Relaxed structures: Pm-3m LaPd3(100) on P4/nmm TaMoN(001)

1 cell of LaPd3(100) on 2 of TaMoN(001), with [001] along [110]; the film is strained by +3.8% and +3.8% in the plane and −3.7% along its normal. The learned potential PET-MAD placed the film on the substrate, for up to three pairs of terminations. DFT then relaxed up to 6 Å on each side of the interface, with the rest of the substrate held and the rest of the film rigid, and the same atoms of each slab alone.

The interface (3 La, 8 Mo, 8 N, 9 Pd and 8 Ta atoms), relaxed in r2SCAN+rVV10:
36
Lattice="3.0719 3.0719 0 -3.0719 3.0719 0 0 0 40.32" pbc="T T F"
N -0.003 1.529 7.213
N -0.003 4.601 7.213
Ta -1.538 3.065 7.576
Ta 1.534 3.066 7.576
Mo -0.005 1.532 9.407
Mo -0.005 4.604 9.407
Mo -1.542 3.068 10.893
Mo 1.53 3.068 10.893
Ta 0 1.536 12.729
Ta 0 4.608 12.729
N -1.536 3.072 13.067
N 1.536 3.072 13.067
N 0 1.536 14.983
N 0 4.608 14.983
Ta -1.536 3.072 15.321
Ta 1.536 3.072 15.321
Mo -0.004 1.536 17.159
Mo -0.003 4.608 17.16
Mo -1.544 3.073 18.655
Mo 1.529 3.072 18.656
Ta -0.021 4.607 20.54
Ta -0.023 1.536 20.643
N -1.575 3.076 20.806
N 1.498 3.064 20.808
Pd -1.129 3.038 22.992
Pd 1.951 3.167 22.988
La 0.328 4.632 24.945
Pd 0.332 1.561 25.003
Pd -1.205 3.098 26.978
Pd 1.867 3.097 26.978
Pd 0.337 1.562 28.938
La 0.331 4.634 28.941
Pd -1.192 3.098 30.991
Pd 1.875 3.102 30.99
Pd 0.345 1.56 32.695
La 0.341 4.636 33.084

The strained slab of Pm-3m LaPd3(100) alone (3 La and 9 Pd atoms), relaxed in r2SCAN+rVV10:
12
Lattice="3.0719 3.0719 0 -3.0719 3.0719 0 0 0 23.04" pbc="T T F"
Pd -1.242 3.098 6.537
Pd 1.832 3.102 6.537
La 0.294 4.634 8.353
Pd 0.295 1.563 8.458
Pd -1.241 3.097 10.429
Pd 1.831 3.1 10.429
Pd 0.297 1.562 12.369
La 0.291 4.634 12.372
Pd -1.232 3.098 14.422
Pd 1.835 3.102 14.421
Pd 0.305 1.56 16.126
La 0.301 4.636 16.515

The interface (3 La, 8 Mo, 8 N, 9 Pd and 8 Ta atoms), relaxed in r2SCAN+rVV10:
36
Lattice="3.0719 3.0719 0 -3.0719 3.0719 0 0 0 40.32" pbc="T T F"
N -0.003 1.529 7.167
N -0.003 4.601 7.167
Ta -1.538 3.065 7.53
Ta 1.534 3.066 7.53
Mo -0.005 1.532 9.361
Mo -0.005 4.604 9.361
Mo -1.542 3.068 10.847
Mo 1.53 3.068 10.847
Ta 0 1.536 12.682
Ta 0 4.608 12.682
N -1.536 3.072 13.021
N 1.536 3.072 13.021
N 0 1.536 14.937
N 0 4.608 14.937
Ta -1.536 3.072 15.275
Ta 1.536 3.072 15.275
Mo 0.008 1.539 17.112
Mo 0.007 4.61 17.112
Mo -1.518 3.081 18.628
Mo 1.55 3.078 18.585
Ta 0.021 1.52 20.509
Ta 0.039 4.649 20.487
N -1.492 3.09 20.801
N 1.547 3.078 20.762
La -1.1 3.18 23.357
Pd 2.082 3.208 23.351
Pd 0.525 1.683 25.299
Pd 0.518 4.722 25.297
Pd 2.05 3.202 27.316
La -1.025 3.201 27.352
Pd 0.514 1.666 29.278
Pd 0.513 4.738 29.28
Pd 2.05 3.203 31.24
La -1.018 3.204 31.367
Pd 0.514 1.67 33.16
Pd 0.513 4.741 33.16

The strained slab of Pm-3m LaPd3(100) alone (3 La and 9 Pd atoms), relaxed in r2SCAN+rVV10:
12
Lattice="3.0719 3.0719 0 -3.0719 3.0719 0 0 0 23.04" pbc="T T F"
La -0.956 3.248 6.601
Pd 2.118 3.246 6.973
Pd 0.581 1.712 8.654
Pd 0.581 4.781 8.654
La -0.957 3.246 10.695
Pd 2.116 3.246 10.669
Pd 0.58 1.711 12.632
Pd 0.579 4.782 12.633
Pd 2.116 3.247 14.594
La -0.953 3.248 14.721
Pd 0.58 1.714 16.514
Pd 0.578 4.785 16.514
